Relaxed point defects in Ga4SSe3 (Cm)

Each is one defect in a periodic cell, named by the atoms that it adds and removes. Nearby atoms may have rearranged, and its site needn't be the most stable one. Unless it was free, the lattice is the bulk crystal's, which may come from another functional.

One interstitial Ga atom (Ga25S6Se18, charge -1), relaxed in r2SCAN+rVV10:
49
Lattice="-4.2891 3.711 -7.9879 2.1379 -7.4219 -7.9843 -8.565 -3.711 7.9806" pbc="T T T"
Ga -2.191 -3.709 -14.834
Se -5.442 -1.857 -10.461
Se -2.161 -3.724 -10.438
Se -5.363 -5.638 -10.313
Ga -0.867 -5.526 -9.315
Ga -4.32 -0.058 -9.254
Ga -7.606 -5.484 -9.249
Ga -4.317 -3.678 -9.228
Ga -3.4 -6.293 -8.545
Ga -1.186 -5.54 -6.888
Ga -7.52 -5.648 -6.823
Ga -4.29 -3.752 -6.803
Ga -7.544 -1.884 -6.79
Ga -1.136 -1.86 -6.836
Ga -4.304 -0.065 -6.816
Ga -4.276 -7.516 -6.53
S -8.645 -7.448 -5.831
S -2.17 -3.703 -5.82
Se -5.353 1.813 -5.668
Se 1.023 -5.6 -5.649
Se -8.621 -3.741 -5.61
Se -5.409 -1.869 -5.596
Se -2.189 -0.032 -5.617
Se -2.056 -7.459 -5.504
Se -5.413 -5.55 -5.539
Se -7.369 -9.265 -2.606
S -4.312 -7.351 -2.354
Se -7.529 -5.567 -2.419
S -10.849 -3.846 -2.422
Se -4.323 -3.667 -2.389
Se -7.618 -1.883 -2.389
Se -1.107 -1.888 -2.414
Se -10.741 -0.028 -2.434
S -4.198 0.069 -2.254
Ga -6.394 -7.434 -1.3
Ga -9.71 -5.553 -1.295
Ga -9.835 -2.071 -1.336
Ga -3.27 -5.574 -1.245
Ga -6.488 -3.676 -1.241
Ga -3.266 -1.774 -1.229
Ga -7.975 -0.19 -0.527
Ga -6.433 -7.502 1.14
Ga -9.691 -1.819 1.107
Ga -6.436 -3.75 1.186
Ga -3.244 -1.904 1.198
S -4.315 -3.745 2.192
Se -7.528 -5.65 2.293
Se -7.585 -1.991 2.468
Ga -8.602 -3.709 6.68

One interstitial Ga atom (Ga25S6Se18, charge -3), loosely relaxed in r2SCAN+rVV10:
49
Lattice="-4.2891 3.711 -7.9879 2.1379 -7.4219 -7.9843 -8.565 -3.711 7.9806" pbc="T T T"
Ga -2.124 -3.781 -14.678
Se -5.378 -5.531 -10.708
Se -2.13 -3.673 -10.524
Se -5.404 -1.781 -10.488
Ga -1.048 -5.554 -9.356
Ga -4.342 -3.759 -9.401
Ga -4.259 -0.003 -9.248
Ga -7.198 -4.883 -9.077
Ga -3.843 -6.647 -8.995
Ga -4.453 -3.882 -6.967
Ga -1.301 -5.64 -6.947
Ga -7.603 -1.978 -6.898
Ga -1.232 -1.98 -6.888
Ga -4.658 -7.56 -6.809
Ga -7.424 -6.011 -6.833
Ga -4.384 -0.087 -6.827
S -2.29 -3.799 -5.916
Se -2.282 -7.501 -5.694
Se 0.923 -5.607 -5.719
Se -8.629 -3.884 -5.731
Se -5.477 -1.954 -5.712
Se -2.295 -0.216 -5.558
Se -5.45 1.765 -5.636
Se -5.371 -5.576 -5.494
S -8.734 -7.57 -5.442
Ga -9.631 -1.868 -3.747
S -4.38 -7.213 -2.481
S -4.147 0.05 -2.461
Se -7.397 -9.291 -2.417
Se -7.53 -5.458 -2.401
Se -4.333 -3.589 -2.389
Se -0.996 -1.803 -2.384
S -10.734 -3.664 -2.162
Se -7.396 -1.6 -2.208
Se -10.555 0.218 -2.167
Ga -6.375 -7.351 -1.325
Ga -9.728 -5.506 -1.316
Ga -3.278 -5.539 -1.336
Ga -3.207 -1.713 -1.298
Ga -6.508 -3.572 -1.192
Ga -8.955 -0.703 -0.468
Ga -6.477 -7.512 1.1
Ga -3.293 -1.874 1.13
Ga -6.524 -3.703 1.245
Ga -9.758 -1.969 1.431
S -4.33 -3.775 2.106
Se -7.619 -5.687 2.27
Se -7.566 -2.045 2.689
Ga -8.435 -3.694 6.836

One interstitial Se atom (Ga24S6Se19, charge +2), relaxed in r2SCAN+rVV10:
49
Lattice="-4.2891 3.711 -7.9879 2.1379 -7.4219 -7.9843 -8.565 -3.711 7.9806" pbc="T T T"
Ga -2.188 -3.789 -14.746
Se -2.158 -3.752 -10.469
Se -5.369 -5.548 -10.396
Se -5.384 -1.849 -10.39
Ga -1.136 -5.562 -9.193
Ga -7.474 -5.502 -9.185
Ga -4.262 -3.699 -9.243
Ga -4.291 0.019 -9.245
Ga -4.307 -7.476 -6.773
Ga -7.47 -5.585 -6.774
Ga -1.103 -5.532 -6.763
Ga -4.221 -3.737 -6.82
Ga -7.521 -1.902 -6.79
Ga -1.14 -1.944 -6.771
Ga -4.3 0.027 -6.814
S -8.564 -7.465 -5.836
S -2.175 -3.757 -5.694
Se -5.337 -1.873 -5.678
Se -2.161 -7.42 -5.602
Se -5.337 -5.577 -5.621
Se 1.076 -5.6 -5.606
Se -8.578 -3.751 -5.576
Se -5.393 1.799 -5.556
Se -2.241 -0.154 -5.451
Se -7.399 -1.604 -3.013
Se -7.584 -5.697 -2.535
S -10.763 -3.834 -2.375
Se -4.288 -3.694 -2.357
Se -1.113 -1.862 -2.436
Se -7.506 -9.289 -2.341
Se -10.715 -0.024 -2.278
S -4.271 -7.414 -2.227
S -4.305 0.025 -2.243
Ga -6.619 -3.605 -1.952
Ga -9.487 -2.02 -1.882
Ga -6.444 -0.03 -1.284
Ga -6.375 -7.413 -1.218
Ga -9.696 -5.612 -1.235
Ga -3.23 -5.608 -1.205
Ga -3.243 -1.771 -1.221
Se -8.183 -3.057 0.02
Ga -6.404 -7.458 1.21
Ga -3.225 -1.822 1.193
Ga -6.575 -3.644 1.989
Ga -9.495 -1.954 2.009
S -4.323 -3.712 2.108
Se -7.587 -5.729 2.522
Se -7.336 -1.611 3.003
Ga -8.638 -3.772 6.796

One interstitial Se atom (Ga24S6Se19, charge +4), relaxed in r2SCAN+rVV10:
49
Lattice="-4.2891 3.711 -7.9879 2.1379 -7.4219 -7.9843 -8.565 -3.711 7.9806" pbc="T T T"
Ga -2.205 -3.766 -14.749
Se -5.4 -1.837 -10.461
Se -5.356 -5.551 -10.442
Se -2.155 -3.746 -10.324
Ga -1.056 -5.633 -9.187
Ga -7.446 -5.5 -9.196
Ga -4.366 -3.671 -9.247
Ga -4.326 -0.026 -9.248
Ga -4.256 -7.379 -6.803
Ga -7.429 -5.56 -6.79
Ga -1.025 -5.588 -6.776
Ga -4.32 -3.665 -6.836
Ga -7.519 -1.895 -6.813
Ga -4.356 0.014 -6.807
Ga -1.055 -1.796 -5.951
S -2.162 -3.726 -5.851
S -8.586 -7.41 -5.84
Se -2.162 -7.385 -5.561
Se 1.095 -5.579 -5.574
Se -5.307 -5.543 -5.603
Se -8.576 -3.744 -5.604
Se -5.379 -1.847 -5.615
Se -5.4 1.824 -5.561
Se -2.407 -0.012 -5.206
Se -7.403 -5.756 -2.808
Se -7.427 -1.652 -2.845
S -10.86 -3.737 -2.549
Se -7.475 -9.308 -2.389
Se -1.116 -1.872 -2.407
S -4.272 -7.446 -2.264
Se -4.268 -3.698 -2.33
S -4.303 0.034 -2.271
Se -10.697 -0.028 -2.245
Ga -6.586 -3.687 -1.965
Ga -9.568 -5.46 -1.864
Ga -9.534 -2.039 -1.787
Ga -6.367 -7.442 -1.259
Ga -6.41 0.033 -1.273
Ga -3.224 -5.647 -1.232
Ga -3.258 -1.751 -1.206
Se -8.502 -3.679 0.003
Ga -6.403 -7.475 1.183
Ga -3.237 -1.778 1.204
Ga -6.541 -3.671 1.872
S -4.31 -3.703 2.078
Ga -9.591 -1.908 2.132
Se -7.369 -5.733 2.717
Se -7.339 -1.643 2.81
Ga -8.619 -3.772 6.796

One interstitial Se atom (Ga24S6Se19, charge -2), loosely relaxed in r2SCAN+rVV10:
49
Lattice="-4.2891 3.711 -7.9879 2.1379 -7.4219 -7.9843 -8.565 -3.711 7.9806" pbc="T T T"
Ga -2.048 -3.764 -14.565
Se -5.43 -5.623 -10.281
Se -2.197 -3.807 -10.31
Se -5.45 -1.891 -10.215
Ga -7.623 -5.655 -9.164
Ga -4.314 -3.774 -9.13
Ga -4.356 0.009 -9.124
Ga -1.114 -5.798 -8.984
Ga -7.565 -5.682 -6.752
Ga -4.176 -7.472 -6.735
Ga -4.322 -3.731 -6.709
Ga -1.198 -1.902 -6.699
Ga -4.411 0.094 -6.696
Ga -1.24 -5.419 -6.568
Ga -7.698 -1.809 -6.643
S -8.491 -7.478 -5.604
Se -5.408 -5.649 -5.637
Se -5.446 -1.865 -5.628
Se -2.213 0.011 -5.564
Se 1.024 -5.573 -5.527
Se -8.594 -3.863 -5.536
S -2.307 -3.588 -5.546
Se -2.196 -7.304 -5.377
Se -5.364 1.892 -5.423
Se -8.777 -0.356 -5.116
Se -4.491 -4.023 -2.719
Se -1.048 -1.886 -2.485
S -4.373 0.034 -2.39
Se -7.602 -5.658 -2.291
Se -10.843 -0.086 -2.33
Se -7.565 -9.341 -2.228
S -4.365 -7.512 -2.159
Se -7.508 -1.965 -2.243
S -10.783 -3.777 -2.147
Ga -3.397 -2.016 -1.876
Ga -9.728 -1.919 -1.169
Ga -6.384 -0.064 -1.177
Ga -6.456 -7.47 -1.105
Ga -9.766 -5.646 -1.141
Ga -3.388 -5.592 -1.125
Ga -6.388 -3.847 -1.107
S -3.75 -2.571 0.208
Ga -2.637 -0.703 0.822
Ga -6.454 -7.441 1.317
Ga -9.67 -1.855 1.256
Ga -6.305 -3.839 1.35
Se -7.483 -1.906 2.346
Se -7.642 -5.652 2.446
Ga -8.736 -3.797 6.97

One interstitial Se atom (Ga24S6Se19, charge -4), loosely relaxed in r2SCAN+rVV10:
49
Lattice="-4.2891 3.711 -7.9879 2.1379 -7.4219 -7.9843 -8.565 -3.711 7.9806" pbc="T T T"
Ga -2.118 -3.731 -14.75
Se -5.259 -5.48 -10.174
Se -2.042 -3.666 -10.23
Se -5.106 -1.729 -10.158
Ga -1.049 -5.558 -9.11
Ga -7.46 -5.523 -9.09
Ga -4.144 -3.599 -9.008
Ga -3.909 0.454 -9.014
Ga -4.37 -7.61 -6.703
Ga -7.558 -5.599 -6.672
Ga -1.102 -5.625 -6.694
Ga -4.752 -0.08 -6.741
Ga -4.251 -3.782 -6.583
Ga -1.228 -2.025 -6.599
Ga -7.337 -1.737 -6.499
S -8.654 -7.38 -5.662
Se -2.206 -7.501 -5.564
Se -5.381 -5.701 -5.553
Se 1.066 -5.566 -5.588
S -2.159 -3.907 -5.576
Se -2.367 -0.084 -5.601
Se -8.601 -3.714 -5.531
Se -5.312 2.012 -5.443
Se -5.279 -2.137 -5.181
Se -8.152 0.014 -5.104
Se -3.854 -3.747 -2.608
Se -7.432 -5.677 -2.498
Se -1.073 -1.699 -2.455
Se -7.421 -1.81 -2.421
Se -10.615 0.057 -2.355
Se -7.436 -9.204 -2.268
S -10.425 -3.732 -2.326
S -4.226 -0.015 -2.088
S -4.144 -7.321 -2.012
Ga -6.129 -3.756 -1.839
Ga -6.3 -7.33 -1.094
Ga -9.552 -1.936 -1.127
Ga -3.1 -1.901 -1.104
Ga -6.349 -0.027 -1.13
Ga -2.957 -5.42 -0.968
Ga -9.408 -5.337 -0.999
S -5.552 -3.87 0.273
Ga -7.749 -3.772 0.792
Ga -6.48 -7.288 1.332
Ga -9.863 -1.868 1.279
Ga -3.177 -2.015 1.359
Se -7.706 -1.874 2.513
Se -7.663 -5.615 2.596
Ga -8.474 -3.701 6.784

One interstitial Se atom (Ga24S6Se19, charge +1, atomic moments summing to 0.6 μB), loosely relaxed in r2SCAN+rVV10:
49
Lattice="-4.2891 3.711 -7.9879 2.1379 -7.4219 -7.9843 -8.565 -3.711 7.9806" pbc="T T T"
Ga -2.167 -3.788 -14.734
Se -2.15 -3.745 -10.451
Se -5.375 -5.554 -10.382
Se -5.369 -1.848 -10.384
Ga -1.14 -5.576 -9.193
Ga -7.49 -5.521 -9.179
Ga -4.261 -3.705 -9.244
Ga -4.25 0.009 -9.234
Ga -4.343 -7.511 -6.757
Ga -7.505 -5.608 -6.763
Ga -1.109 -5.55 -6.772
Ga -4.233 -3.74 -6.828
Ga -7.547 -1.875 -6.802
Ga -4.268 0.02 -6.798
Ga -1.129 -1.912 -6.745
S -8.59 -7.449 -5.767
S -2.178 -3.764 -5.722
Se -5.353 -1.873 -5.701
Se -2.171 -7.43 -5.613
Se -5.352 -5.573 -5.634
Se 1.067 -5.601 -5.619
Se -8.593 -3.741 -5.598
Se -5.405 1.798 -5.574
Se -2.258 -0.175 -5.388
Se -7.37 -1.618 -3.055
Se -7.574 -5.694 -2.568
Se -4.236 -3.708 -2.462
S -10.751 -3.849 -2.386
Se -1.089 -1.87 -2.416
Se -7.506 -9.305 -2.318
Se -10.709 -0.026 -2.309
S -4.277 -7.411 -2.197
S -4.307 0.01 -2.236
Ga -6.573 -3.599 -1.894
Ga -9.445 -2.023 -1.884
Ga -6.459 -0.067 -1.285
Ga -6.403 -7.393 -1.221
Ga -9.657 -5.595 -1.228
Ga -3.231 -5.579 -1.219
Ga -3.247 -1.813 -1.244
Se -8.135 -2.976 0.032
Ga -6.436 -7.43 1.211
Ga -3.246 -1.842 1.179
Ga -9.5 -1.963 1.939
Ga -6.617 -3.594 1.958
S -4.336 -3.707 2.125
Se -7.585 -5.72 2.551
Se -7.369 -1.583 3.061
Ga -8.605 -3.776 6.806

One interstitial Se atom (Ga24S6Se19, charge -1, atomic moments summing to 0.6 μB), loosely relaxed in r2SCAN+rVV10:
49
Lattice="-4.2891 3.711 -7.9879 2.1379 -7.4219 -7.9843 -8.565 -3.711 7.9806" pbc="T T T"
Ga -2.124 -3.755 -14.622
Se -5.416 -5.62 -10.291
Se -2.211 -3.754 -10.311
Se -5.452 -1.875 -10.222
Ga -7.603 -5.612 -9.166
Ga -1.167 -5.659 -9.084
Ga -4.346 -3.757 -9.126
Ga -4.35 0.021 -9.139
Ga -7.578 -5.661 -6.755
Ga -4.239 -7.487 -6.717
Ga -4.334 -3.75 -6.71
Ga -1.169 -1.905 -6.72
Ga -4.398 0.051 -6.705
Ga -1.185 -5.526 -6.627
Ga -7.697 -1.823 -6.637
S -8.559 -7.473 -5.676
S -2.251 -3.671 -5.658
Se -5.428 -5.652 -5.613
Se -5.437 -1.875 -5.614
Se -2.214 -0.018 -5.565
Se 1.022 -5.583 -5.516
Se -8.615 -3.858 -5.526
Se -2.272 -7.277 -5.283
Se -5.256 1.857 -5.313
Se -8.771 -0.328 -5.135
Se -4.46 -3.974 -2.704
Se -1.024 -1.875 -2.512
S -4.366 0.057 -2.359
Se -7.576 -9.342 -2.258
Se -7.581 -5.638 -2.32
Se -7.501 -1.952 -2.258
Se -10.81 -0.062 -2.34
S -4.365 -7.492 -2.175
S -10.783 -3.76 -2.176
Ga -3.348 -1.964 -1.88
Ga -9.732 -5.59 -1.156
Ga -9.714 -1.925 -1.179
Ga -6.391 -0.062 -1.166
Ga -6.462 -7.465 -1.132
Ga -3.386 -5.587 -1.124
Ga -6.384 -3.828 -1.116
S -3.703 -2.592 0.191
Ga -9.693 -1.867 1.245
Ga -6.456 -7.448 1.296
Ga -2.756 -0.961 1.294
Ga -6.327 -3.843 1.352
Se -7.628 -5.662 2.448
Se -7.522 -1.921 2.364
Ga -8.659 -3.787 6.889

One interstitial S atom (Ga24S7Se18, charge +2), relaxed in r2SCAN+rVV10:
49
Lattice="-4.2891 3.711 -7.9879 2.1379 -7.4219 -7.9843 -8.565 -3.711 7.9806" pbc="T T T"
Ga -2.194 -3.793 -14.748
Se -2.158 -3.744 -10.455
Se -5.365 -5.546 -10.397
Se -5.388 -1.846 -10.395
Ga -1.129 -5.563 -9.193
Ga -7.47 -5.496 -9.185
Ga -4.27 -3.694 -9.239
Ga -4.302 0.019 -9.241
Ga -4.297 -7.461 -6.766
Ga -7.466 -5.58 -6.776
Ga -1.097 -5.536 -6.762
Ga -4.233 -3.727 -6.813
Ga -1.133 -1.951 -6.77
Ga -7.528 -1.908 -6.788
Ga -4.319 0.028 -6.813
S -8.547 -7.491 -5.883
S -2.177 -3.757 -5.703
Se -5.348 -1.865 -5.664
Se -2.156 -7.42 -5.596
Se -5.336 -5.572 -5.613
Se 1.081 -5.602 -5.598
Se -8.574 -3.757 -5.563
Se -2.23 -0.138 -5.492
Se -5.395 1.801 -5.543
Se -7.403 -1.612 -2.974
Se -7.578 -5.685 -2.51
Se -1.114 -1.866 -2.445
Se -7.503 -9.288 -2.35
S -10.749 -3.823 -2.336
Se -4.317 -3.693 -2.312
S -4.275 -7.42 -2.239
Se -10.704 -0.043 -2.237
S -4.304 0.028 -2.243
Ga -6.648 -3.598 -1.869
Ga -9.462 -2.034 -1.812
Ga -6.437 -0.017 -1.274
Ga -6.371 -7.423 -1.215
Ga -9.69 -5.615 -1.227
Ga -3.232 -5.62 -1.204
Ga -3.237 -1.765 -1.219
S -8.16 -3.052 0.009
Ga -6.394 -7.469 1.212
Ga -3.219 -1.821 1.195
Ga -6.613 -3.63 1.88
Ga -9.468 -1.975 1.905
S -4.355 -3.711 2.067
Se -7.575 -5.713 2.495
Se -7.349 -1.628 2.96
Ga -8.647 -3.772 6.795

One interstitial S atom (Ga24S7Se18, charge +4), relaxed in r2SCAN+rVV10:
49
Lattice="-4.2891 3.711 -7.9879 2.1379 -7.4219 -7.9843 -8.565 -3.711 7.9806" pbc="T T T"
Ga -2.216 -3.799 -14.775
Se -5.343 -1.877 -10.489
Se -5.325 -5.505 -10.404
Se -2.097 -3.675 -10.305
Ga -4.244 -0.096 -9.29
Ga -1.133 -5.597 -9.157
Ga -7.444 -5.489 -9.195
Ga -4.289 -3.655 -9.193
Ga -7.565 -1.868 -6.896
Ga -4.359 0.011 -6.866
Ga -4.328 -7.434 -6.843
Ga -7.48 -5.58 -6.791
Ga -4.292 -3.652 -6.779
Ga -1.072 -5.577 -6.733
S -8.673 -7.357 -5.759
Se -5.341 -5.57 -5.656
Se -8.608 -3.713 -5.682
Se -5.424 -1.812 -5.67
Se -2.199 -7.45 -5.637
Se 1.09 -5.593 -5.637
S -2.251 -3.877 -5.603
Se -5.447 1.798 -5.637
Se -2.394 -0.028 -5.327
Ga -1.12 -2.006 -5.057
Se -7.412 -1.61 -2.968
Se -7.36 -5.749 -2.945
S -10.742 -3.734 -2.476
Se -4.27 -3.687 -2.457
Se -7.498 -9.268 -2.385
Se -1.091 -1.896 -2.428
S -4.246 -7.442 -2.306
Se -10.628 -0.033 -2.292
S -4.312 0.081 -2.307
Ga -6.598 -3.659 -2.031
Ga -9.412 -5.433 -1.779
Ga -9.417 -2.023 -1.744
Ga -6.332 -7.322 -1.317
Ga -3.206 -5.607 -1.31
Ga -3.331 -1.755 -1.288
Ga -6.432 0.003 -1.317
S -8.193 -3.693 -0.238
Ga -6.46 -7.448 1.135
Ga -3.292 -1.834 1.122
Ga -6.749 -3.686 1.647
S -4.464 -3.715 1.914
Se -7.316 -5.731 2.72
Se -7.309 -1.695 2.807
Ga -9.687 -1.752 2.942
Ga -8.522 -3.754 6.736

One interstitial S atom (Ga24S7Se18, charge -2), loosely relaxed in r2SCAN+rVV10:
49
Lattice="-4.2891 3.711 -7.9879 2.1379 -7.4219 -7.9843 -8.565 -3.711 7.9806" pbc="T T T"
Ga -1.995 -3.735 -14.756
Se -2.18 -3.804 -10.376
Se -5.38 -5.626 -10.277
Se -5.422 -1.932 -10.337
Ga -1.137 -5.682 -9.218
Ga -4.296 -3.747 -9.163
Ga -4.175 -0.117 -9.167
Ga -7.497 -5.721 -9.052
Ga -1.105 -5.627 -6.8
Ga -7.58 -1.855 -6.773
Ga -4.221 -7.466 -6.669
Ga -4.26 -3.727 -6.738
Ga -1.258 -1.828 -6.693
Ga -4.091 -0.102 -6.71
Ga -7.615 -5.467 -6.627
S -2.146 -3.84 -5.758
Se 1.053 -5.617 -5.667
Se -5.295 1.799 -5.697
S -8.595 -7.295 -5.595
Se -5.36 -5.565 -5.577
Se -5.442 -1.898 -5.631
Se -2.051 -7.473 -5.52
Se -8.686 -3.585 -5.459
Se -2.316 -0.376 -5.154
S -10.877 -4.01 -2.667
Se -7.416 -1.867 -2.57
Se -10.748 0.047 -2.571
Se -7.516 -9.328 -2.365
Se -4.311 -3.766 -2.374
Se -7.557 -5.591 -2.286
Se -1.035 -1.944 -2.297
S -4.332 -0.072 -2.252
S -4.304 -7.505 -2.236
Ga -9.761 -2.082 -1.948
Ga -6.387 -7.478 -1.206
Ga -3.299 -5.683 -1.205
Ga -9.79 -5.523 -1.185
Ga -6.48 -3.683 -1.208
Ga -3.254 -1.866 -1.228
Ga -6.476 -0.076 -1.115
S -10.034 -2.641 0.148
Ga -9.045 -0.704 0.75
Ga -6.446 -7.431 1.215
Ga -6.482 -3.598 1.227
Ga -3.205 -1.898 1.2
S -4.307 -3.705 2.192
Se -7.555 -5.559 2.282
Se -7.462 -1.819 2.518
Ga -8.507 -3.759 6.767

One interstitial S atom (Ga24S7Se18, charge -4), loosely relaxed in r2SCAN+rVV10:
49
Lattice="-4.2891 3.711 -7.9879 2.1379 -7.4219 -7.9843 -8.565 -3.711 7.9806" pbc="T T T"
Ga -2.161 -3.789 -14.764
Se -2.177 -3.72 -10.531
Se -5.318 -5.48 -10.27
Se -5.23 -1.683 -10.254
Ga -7.527 -5.449 -9.225
Ga -4.227 -3.532 -9.156
Ga -0.963 -5.188 -8.935
Ga -3.707 0.659 -8.781
S -1.555 -1.079 -7.875
Ga -0.592 -3.003 -7.224
Ga -4.41 -7.571 -6.799
Ga -7.589 -5.611 -6.816
Ga -4.194 -3.689 -6.706
Ga -7.479 -1.881 -6.71
Ga -1.27 -5.766 -6.581
Ga -4.328 -0.146 -6.553
S -8.623 -7.403 -5.814
Se -5.398 -5.633 -5.709
Se 1.016 -5.619 -5.582
S -2.177 -3.871 -5.572
Se -8.585 -3.769 -5.569
Se -5.52 1.884 -5.563
Se -2.358 -7.627 -5.435
Se -5.439 -2.023 -5.351
Se -2.414 0.277 -5.133
S -10.713 -3.334 -2.746
Se -7.372 -5.53 -2.563
Se -7.338 -1.771 -2.566
Se -10.729 0.169 -2.472
Se -7.49 -9.14 -2.292
Se -4.203 -3.663 -2.316
Se -1.093 -1.777 -2.346
S -4.224 -7.287 -2.211
S -4.235 0.168 -2.158
Ga -9.751 -5.258 -2.013
Ga -6.432 -3.649 -1.299
Ga -9.546 -1.743 -1.337
Ga -6.366 -7.312 -1.159
Ga -3.054 -5.509 -1.156
Ga -3.226 -1.675 -1.198
Ga -6.322 0.023 -1.222
Ga -10.21 -2.085 1.004
Ga -6.565 -3.755 1.135
Ga -3.316 -1.886 1.22
Ga -6.456 -7.423 1.266
S -4.381 -3.763 2.145
Se -7.758 -1.952 2.217
Se -7.515 -5.585 2.397
Ga -8.551 -3.666 6.77

One interstitial S atom (Ga24S7Se18, charge +1, atomic moments summing to 0.6 μB), loosely relaxed in r2SCAN+rVV10:
49
Lattice="-4.2891 3.711 -7.9879 2.1379 -7.4219 -7.9843 -8.565 -3.711 7.9806" pbc="T T T"
Ga -2.169 -3.772 -14.708
Se -5.372 -5.564 -10.37
Se -2.147 -3.749 -10.428
Se -5.355 -1.842 -10.374
Ga -1.123 -5.588 -9.189
Ga -7.478 -5.521 -9.157
Ga -4.267 -3.71 -9.236
Ga -4.262 0.022 -9.212
Ga -1.113 -5.546 -6.769
Ga -4.245 -3.739 -6.821
Ga -7.567 -1.865 -6.826
Ga -1.152 -1.911 -6.75
Ga -4.271 0.008 -6.785
Ga -4.34 -7.496 -6.749
Ga -7.505 -5.607 -6.744
S -8.601 -7.436 -5.748
S -2.181 -3.757 -5.726
Se -5.378 -1.876 -5.708
Se -2.172 -7.423 -5.607
Se -5.348 -5.569 -5.621
Se 1.056 -5.573 -5.612
Se -8.598 -3.728 -5.609
Se -5.418 1.791 -5.581
Se -2.244 -0.153 -5.406
Se -7.351 -1.666 -2.999
Se -7.554 -5.682 -2.555
Se -4.217 -3.706 -2.485
Se -1.07 -1.862 -2.413
Se -7.492 -9.324 -2.318
S -10.726 -3.822 -2.319
S -4.265 -7.432 -2.212
Se -10.667 -0.087 -2.213
S -4.299 0.008 -2.227
Ga -6.535 -3.623 -1.759
Ga -9.386 -2.064 -1.824
Ga -3.235 -1.821 -1.253
Ga -6.446 -0.065 -1.271
Ga -6.391 -7.406 -1.241
Ga -9.638 -5.612 -1.225
Ga -3.238 -5.583 -1.244
S -8.134 -2.948 0.017
Ga -6.428 -7.43 1.186
Ga -3.255 -1.826 1.167
Ga -6.686 -3.565 1.849
Ga -9.541 -1.951 1.784
S -4.423 -3.69 2.034
Se -7.574 -5.676 2.483
Se -7.43 -1.623 2.995
Ga -8.604 -3.781 6.836

One interstitial S atom (Ga24S7Se18, charge +3, atomic moments summing to 0.6 μB), loosely relaxed in r2SCAN+rVV10:
49
Lattice="-4.2891 3.711 -7.9879 2.1379 -7.4219 -7.9843 -8.565 -3.711 7.9806" pbc="T T T"
Ga -2.215 -3.788 -14.789
Se -2.158 -3.723 -10.506
Se -5.358 -1.869 -10.482
Se -5.376 -5.544 -10.43
Ga -1.226 -5.559 -9.265
Ga -4.255 -3.701 -9.291
Ga -4.216 -0.077 -9.319
Ga -7.465 -5.505 -9.187
Ga -4.351 -7.446 -6.857
Ga -4.272 -3.658 -6.864
Ga -7.56 -1.85 -6.882
Ga -4.366 0.023 -6.899
Ga -7.479 -5.571 -6.784
Ga -1.092 -5.531 -6.838
S -8.66 -7.363 -5.783
Se -2.189 -7.415 -5.702
Se 1.058 -5.567 -5.697
Se -5.331 -5.548 -5.677
Se -8.603 -3.703 -5.679
Se -5.39 -1.827 -5.703
Se -5.445 1.806 -5.652
S -2.247 -3.86 -5.638
Se -2.34 0 -5.413
Ga -1.094 -1.989 -5.146
Se -7.442 -1.647 -3.006
Se -7.506 -5.745 -2.828
Se -4.289 -3.71 -2.491
Se -1.1 -1.901 -2.472
Se -7.511 -9.278 -2.372
S -4.245 -7.432 -2.273
S -10.671 -3.847 -2.326
Se -10.63 -0.071 -2.268
S -4.348 0.026 -2.318
Ga -6.618 -3.684 -2.015
Ga -9.41 -2.074 -1.709
Ga -6.357 -7.283 -1.332
Ga -9.475 -5.631 -1.261
Ga -3.212 -5.586 -1.297
Ga -3.336 -1.796 -1.313
Ga -6.484 -0.049 -1.346
S -7.988 -3.47 -0.142
Ga -6.452 -7.414 1.114
Ga -3.286 -1.828 1.099
Ga -6.686 -3.615 1.744
S -4.406 -3.688 1.986
Se -7.285 -5.716 2.744
Se -7.274 -1.625 2.906
Ga -9.657 -1.726 2.994
Ga -8.538 -3.783 6.722

One interstitial S atom (Ga24S7Se18, charge -1, atomic moments summing to 0.6 μB), loosely relaxed in r2SCAN+rVV10:
49
Lattice="-4.2891 3.711 -7.9879 2.1379 -7.4219 -7.9843 -8.565 -3.711 7.9806" pbc="T T T"
Ga -2.044 -3.746 -14.745
Se -2.182 -3.793 -10.395
Se -5.402 -1.923 -10.373
Se -5.392 -5.613 -10.317
Ga -1.126 -5.656 -9.222
Ga -7.545 -5.602 -9.156
Ga -4.301 -3.742 -9.18
Ga -4.183 -0.111 -9.178
Ga -1.1 -5.611 -6.807
Ga -7.55 -1.849 -6.787
Ga -4.264 -7.459 -6.716
Ga -7.557 -5.533 -6.7
Ga -4.254 -3.717 -6.749
Ga -1.25 -1.828 -6.7
Ga -4.106 -0.108 -6.71
S -2.146 -3.832 -5.765
Se -5.313 1.788 -5.68
Se -2.097 -7.464 -5.578
Se -5.356 -5.571 -5.583
Se 1.046 -5.616 -5.646
Se -8.639 -3.652 -5.559
Se -5.434 -1.904 -5.616
S -8.639 -7.252 -5.518
Se -2.312 -0.364 -5.164
S -10.844 -3.968 -2.637
Se -7.405 -1.861 -2.578
Se -10.748 0.056 -2.556
Se -7.513 -9.334 -2.381
Se -4.311 -3.758 -2.4
Se -7.555 -5.581 -2.307
Se -1.033 -1.934 -2.31
S -4.314 -7.463 -2.23
S -4.324 -0.059 -2.247
Ga -9.728 -2.04 -1.936
Ga -6.426 -7.469 -1.212
Ga -9.781 -5.553 -1.202
Ga -3.262 -5.634 -1.217
Ga -6.472 -3.683 -1.221
Ga -3.246 -1.878 -1.236
Ga -6.443 -0.056 -1.178
S -10.065 -2.614 0.155
Ga -6.455 -7.444 1.206
Ga -6.467 -3.65 1.219
Ga -3.211 -1.904 1.192
Ga -9.156 -0.944 1.221
S -4.305 -3.718 2.191
Se -7.548 -5.574 2.298
Se -7.37 -1.849 2.611
Ga -8.513 -3.759 6.772
